Relaxed point defects in ZnBeS2 (I-42d)

Each is one defect in a periodic cell, named by the atoms that it adds and removes. Nearby atoms may have rearranged, and its site needn't be the most stable one. Unless it was free, the lattice is the bulk crystal's, which may come from another functional.

P in place of one S atom (Be24PS47Zn24, charge -1), relaxed in r2SCAN+rVV10:
96
Lattice="-7.706 -7.706 -5.0459 7.706 -7.706 -5.0459 5.1373 -5.1373 10.0918" pbc="T T T"
Zn 0.062 -15.361 -10.038
P 1.507 -14.128 -8.835
Zn 0.064 -12.891 -7.634
S 1.288 -16.54 -6.286
S -3.852 -11.386 -6.311
S 1.271 -11.361 -6.301
Zn -2.555 -12.841 -5.059
Zn 2.552 -12.848 -5.089
Be -5.138 -10.268 -5.055
Be 0.006 -10.266 -5.047
Be 5.134 -10.278 -5.041
Zn 2.575 -7.705 -5.046
S 4.029 -16.693 -3.784
S 1.109 -14.129 -3.791
S -1.1 -11.559 -3.784
S 4.013 -11.571 -3.793
S -4.015 -9.013 -3.781
S 1.11 -8.979 -3.777
S 6.234 -8.991 -3.803
S -1.119 -6.422 -3.788
S 4.03 -6.42 -3.79
Zn 2.565 -15.41 -2.529
Be 0.006 -12.846 -2.529
Be 5.133 -12.842 -2.525
Zn -2.567 -10.275 -2.53
Zn 2.57 -10.273 -2.528
Zn 7.7 -10.238 -2.535
Be -5.144 -7.7 -2.527
Be -0.004 -7.697 -2.521
Be 5.152 -7.705 -2.526
Zn -2.598 -5.138 -2.526
Zn 2.576 -5.133 -2.53
S 3.843 -19.093 -1.271
S -1.282 -13.952 -1.264
S 3.859 -13.965 -1.261
S 1.289 -11.735 -1.265
S 6.424 -11.728 -1.274
S -1.278 -8.817 -1.257
S 3.852 -8.813 -1.265
S 1.287 -6.587 -1.264
S 6.415 -6.592 -1.257
S -1.289 -3.682 -1.267
S -3.833 -6.607 -1.245
Be 2.581 -17.976 -0.005
Zn 5.137 -15.45 0.009
Zn 0.008 -15.409 -0.002
Be -2.561 -12.838 0.004
Be 2.574 -12.849 -0.005
Be 7.698 -12.845 -0.005
Zn 0.004 -10.278 0.002
Zn 5.144 -10.269 -0.012
Zn 10.269 -10.28 0.007
Be -2.561 -7.698 0.008
Be 2.573 -7.7 -0.004
Be 7.701 -7.706 -0.013
Zn 0.007 -5.12 -0.003
S 3.692 -11.561 1.248
S 3.666 -16.695 1.273
S 1.454 -14.119 1.26
S 6.591 -14.132 1.254
S -1.454 -11.556 1.266
S 8.808 -11.572 1.265
S 1.466 -8.985 1.254
S 6.592 -8.991 1.261
S -1.448 -6.41 1.261
S 3.681 -6.412 1.261
S 1.459 -3.842 1.264
Be 2.568 -15.412 2.515
Be 7.703 -15.416 2.527
Zn 5.131 -12.856 2.521
Zn 10.28 -12.842 2.534
Be -2.576 -10.274 2.531
Be 2.579 -10.279 2.509
Be 7.701 -10.279 2.52
Zn -0.004 -7.705 2.523
Zn 5.135 -7.702 2.52
Be 2.567 -5.129 2.522
Zn -0.011 -12.846 2.554
S 3.845 -14.297 3.787
S 8.989 -14.301 3.787
S 1.307 -11.374 3.756
S 6.417 -11.393 3.781
S -1.28 -9.154 3.762
S 3.856 -9.162 3.778
S 8.986 -9.165 3.777
S 1.288 -6.242 3.781
S 3.857 -4.028 3.788
Zn 2.539 -12.84 5.044
Be -0.002 -10.283 5.045
Be 5.134 -10.28 5.042
Zn 2.576 -7.695 5.054
S 1.123 -8.965 6.301
S 6.25 -8.997 6.295
S 4.04 -6.416 6.306
Be 5.142 -7.713 7.566
S 6.411 -6.619 8.817
